Relaxed surfaces of Co20B7 (I4)

Miller indices refer to the conventional cell with roughly a = 4.9 Å, c = 21.0 Å. A slab's termination, or an adsorbate's site, needn't be the most stable one. Unless it was free, the lattice is the bulk crystal's, which may come from another functional.

A (001) slab (7 B and 20 Co atoms, net moment 26.2 μB), relaxed in RPBE with the first 16 atoms held:
27
Lattice="4.9584 0 0 0 4.9584 0 0 0 22.6011" pbc="T T F"
Co 1.628 0.853 5.799
Co 4.105 1.628 5.799
Co 0.853 3.33 5.799
Co 3.33 4.105 5.799
B 0 0 6.781
B 2.479 2.479 6.797
Co 3.317 0.832 7.914
Co 0.832 1.642 7.914
Co 4.126 3.317 7.914
Co 1.642 4.126 7.914
B 0 0 9.001
B 2.479 2.479 8.963
Co 1.641 0.848 10.08
Co 4.111 1.641 10.08
Co 0.848 3.318 10.08
Co 3.318 4.111 10.08
B 0 0 11.101
B 2.479 2.479 11.163
Co 3.326 0.833 12.245
Co 0.833 1.633 12.245
Co 4.125 3.326 12.245
Co 1.633 4.125 12.245
B 2.479 2.479 13.346
Co 1.614 0.812 14.281
Co 4.146 1.614 14.281
Co 0.812 3.344 14.281
Co 3.344 4.146 14.281

A (001) slab with N added as an adsorbate (14 B, 40 Co and 1 N atoms, net moment 51.2 μB), relaxed in RPBE with the first 32 atoms held:
55
Lattice="4.9584 4.9584 0 -4.9584 4.9584 0 0 0 22.6011" pbc="T T F"
Co -0.853 1.628 5.799
Co 0.853 3.33 5.799
Co -1.628 4.105 5.799
Co 3.33 4.105 5.799
Co -3.33 5.812 5.799
Co 1.628 5.812 5.799
Co -0.853 6.587 5.799
Co 0.853 8.288 5.799
B 0 0 6.781
B -2.479 2.479 6.797
B 2.479 2.479 6.797
B 0 4.958 6.781
Co 0.832 1.642 7.914
Co -0.832 3.317 7.914
Co -3.317 4.126 7.914
Co 1.642 4.126 7.914
Co -1.642 5.79 7.914
Co 3.317 5.79 7.914
Co 0.832 6.6 7.914
Co -0.832 8.275 7.914
B 0 0 9.001
B -2.479 2.479 8.963
B 2.479 2.479 8.963
B 0 4.958 9.001
Co -0.848 1.641 10.08
Co 0.848 3.318 10.08
Co -1.641 4.111 10.08
Co 3.318 4.111 10.08
Co -3.318 5.806 10.08
Co 1.641 5.806 10.08
Co -0.848 6.599 10.08
Co 0.848 8.276 10.08
B 0 0 11.122
B -2.479 2.479 11.145
B 2.479 2.479 11.147
B 0 4.958 11.116
Co 0.838 1.646 12.244
Co -0.848 3.32 12.237
Co -3.312 4.12 12.244
Co 1.637 4.11 12.237
Co -1.637 5.806 12.237
Co 3.312 5.796 12.244
Co 0.849 6.596 12.237
Co -0.837 8.271 12.243
B -2.479 2.479 13.419
B 2.479 2.479 13.415
Co -0.8 1.572 14.273
Co 0.83 3.351 14.344
Co -1.607 4.129 14.344
Co 3.385 4.158 14.273
Co -3.385 5.759 14.274
Co 1.607 5.788 14.344
Co -0.83 6.566 14.344
Co 0.8 8.345 14.274
N 0 4.958 14.824

A (001) slab with O added as an adsorbate (14 B, 40 Co and 1 O atoms, net moment 52.6 μB), relaxed in RPBE with the first 32 atoms held:
55
Lattice="4.9584 4.9584 0 -4.9584 4.9584 0 0 0 22.6011" pbc="T T F"
Co -0.853 1.628 5.799
Co 0.853 3.33 5.799
Co -1.628 4.105 5.799
Co 3.33 4.105 5.799
Co -3.33 5.812 5.799
Co 1.628 5.812 5.799
Co -0.853 6.587 5.799
Co 0.853 8.288 5.799
B 0 0 6.781
B -2.479 2.479 6.797
B 2.479 2.479 6.797
B 0 4.958 6.781
Co 0.832 1.642 7.914
Co -0.832 3.317 7.914
Co -3.317 4.126 7.914
Co 1.642 4.126 7.914
Co -1.642 5.79 7.914
Co 3.317 5.79 7.914
Co 0.832 6.6 7.914
Co -0.832 8.275 7.914
B 0 0 9.001
B -2.479 2.479 8.963
B 2.479 2.479 8.963
B 0 4.958 9.001
Co -0.848 1.641 10.08
Co 0.848 3.318 10.08
Co -1.641 4.111 10.08
Co 3.318 4.111 10.08
Co -3.318 5.806 10.08
Co 1.641 5.806 10.08
Co -0.848 6.599 10.08
Co 0.848 8.276 10.08
B 0 0 11.12
B -2.479 2.479 11.147
B 0 4.958 11.113
B 2.479 2.479 11.151
Co 0.836 1.647 12.24
Co -0.842 3.323 12.245
Co -3.309 4.121 12.242
Co 1.634 4.117 12.244
Co -1.634 5.8 12.244
Co 3.31 5.795 12.242
Co 0.842 6.594 12.245
Co -0.836 8.27 12.24
B -2.479 2.479 13.414
B 2.479 2.48 13.404
Co -0.792 1.568 14.263
Co 0.844 3.329 14.347
Co -1.628 4.114 14.349
Co 3.385 4.163 14.261
Co -3.384 5.754 14.261
Co 1.629 5.803 14.348
Co -0.844 6.589 14.347
Co 0.793 8.348 14.263
O 0 4.959 15.068
